Relaxed structures from a DFT study of the aqueous cleavage of the Si-N bond of Si(NH2)3-NHCH3 (a cluster model of SiCN) by HF; 3 further explicit waters

They can include metastable forms and fragments. Learned potentials proposed many of the starting structures.

The reactants' complex (1 C, 1 F, 17 H, 4 N, 3 O and 1 Si atoms, singlet), relaxed in B3LYP-D4 in a continuum of water:
27
pbc="F F F"
C 0.036 -2.264 0.386
N 0.079 -0.811 0.065
Si -1.347 -0.1 -0.844
N -0.794 1.513 -1.062
N -2.773 -0.021 0.054
N -1.573 -1.204 -2.114
F 0.648 0.438 2.352
O -0.599 2.645 1.633
O 2.602 -0.03 -1.066
O 2.986 0.999 1.433
H -0.887 -2.49 0.935
H 0.065 -2.854 -0.537
H 0.902 -2.517 1.011
H 0.219 -0.283 0.975
H -1.425 2.149 -1.551
H 0.154 1.653 -1.414
H -2.942 0.705 0.745
H -3.396 -0.817 0.163
H -2.387 -1.128 -2.72
H -0.783 -1.61 -2.613
H 0.96 -0.606 -0.459
H -0.127 1.858 2.008
H -0.712 2.382 0.693
H 2.827 0.385 -0.193
H 2.52 0.713 -1.684
H 3.647 0.523 1.956
H 2.1 0.773 1.849

The products' complex (1 C, 1 F, 17 H, 4 N, 3 O and 1 Si atoms, singlet), relaxed in B3LYP-D4 in a continuum of water:
27
pbc="F F F"
C -0.576 1.193 -2.747
N -1.529 1.695 -1.749
Si -0.718 -0.816 0.98
N 0.6 -0.423 2.467
N 0.521 -1.837 0.252
N -1.814 -1.385 2.18
F -1.819 -1.155 -0.289
O 2.438 -0.441 -1.214
O -0.613 0.814 0.627
O 1.891 1.903 0.234
H -0.527 0.096 -2.686
H -0.833 1.471 -3.785
H 0.427 1.585 -2.524
H -1.582 2.715 -1.788
H -2.471 1.353 -1.952
H 1.478 -0.05 2.095
H 0.159 -2.515 -0.417
H 0.974 1.6 0.436
H 0.235 0.289 3.106
H -1.68 -1.305 3.182
H 2.237 1.158 -0.303
H 3.268 -0.901 -1.02
H -2.762 -1.657 1.938
H 1.154 -2.327 0.884
H -1.034 1.121 -0.247
H 1.738 -0.944 -0.7
H 0.84 -1.238 3.039

An intermediate (1 C, 1 F, 17 H, 4 N, 3 O and 1 Si atoms, singlet), relaxed in B3LYP-D4 in a continuum of water:
27
pbc="F F F"
C -1.921 -0.723 -0.695
N -0.765 -1.305 0.028
Si 0.673 -0.071 0.793
N -0.553 0.657 1.806
N 1.545 -1.517 1.272
N 0.936 0.533 -0.835
F 1.882 0.969 1.42
O -1.824 2.945 0.685
O 2.997 -2.405 -0.976
O -0.568 2.667 -1.808
H -2.612 -1.515 -1.018
H -2.454 -0.027 -0.037
H -1.565 -0.177 -1.576
H -0.297 -1.975 -0.592
H -0.19 1.114 2.641
H -1.371 0.108 2.065
H 2.261 -1.369 1.983
H 1.022 -2.358 1.514
H 0.775 -0.112 -1.607
H 1.857 0.951 -0.964
H -1.162 2.283 -2.471
H -1.387 2.145 1.078
H -1.469 2.956 -0.23
H 2.884 -1.713 -1.645
H -1.123 -1.878 0.8
H 2.487 -2.07 -0.187
H -0.055 1.886 -1.444

An intermediate (1 C, 1 F, 17 H, 4 N, 3 O and 1 Si atoms, singlet), relaxed in B3LYP-D4 in a continuum of water:
27
pbc="F F F"
C 1.758 0.913 -1.691
N 0.909 0.461 -0.577
Si -0.217 -0.885 -0.829
N -1.803 -0.743 -0.079
N 0.313 -2.323 -1.622
N 0.414 -1.687 0.924
F -0.801 -0.21 -2.293
O -0.021 0.225 3.185
O -0.249 2.875 0.037
O -1.955 1.429 1.669
H 1.138 1.295 -2.513
H 2.402 0.113 -2.1
H 2.412 1.733 -1.355
H 1.493 0.352 0.251
H 0.128 1.969 -0.207
H -2.569 -0.613 -0.739
H 0.883 -3.047 -1.195
H 0.292 -2.4 -2.634
H -0.095 -2.543 1.162
H 1.405 -1.944 0.894
H 0.299 -1.043 1.726
H -0.718 0.734 2.696
H 0.721 0.842 3.275
H -0.666 3.202 -0.774
H -2.077 -1.467 0.585
H -1.952 0.657 1.032
H -1.443 2.106 1.171
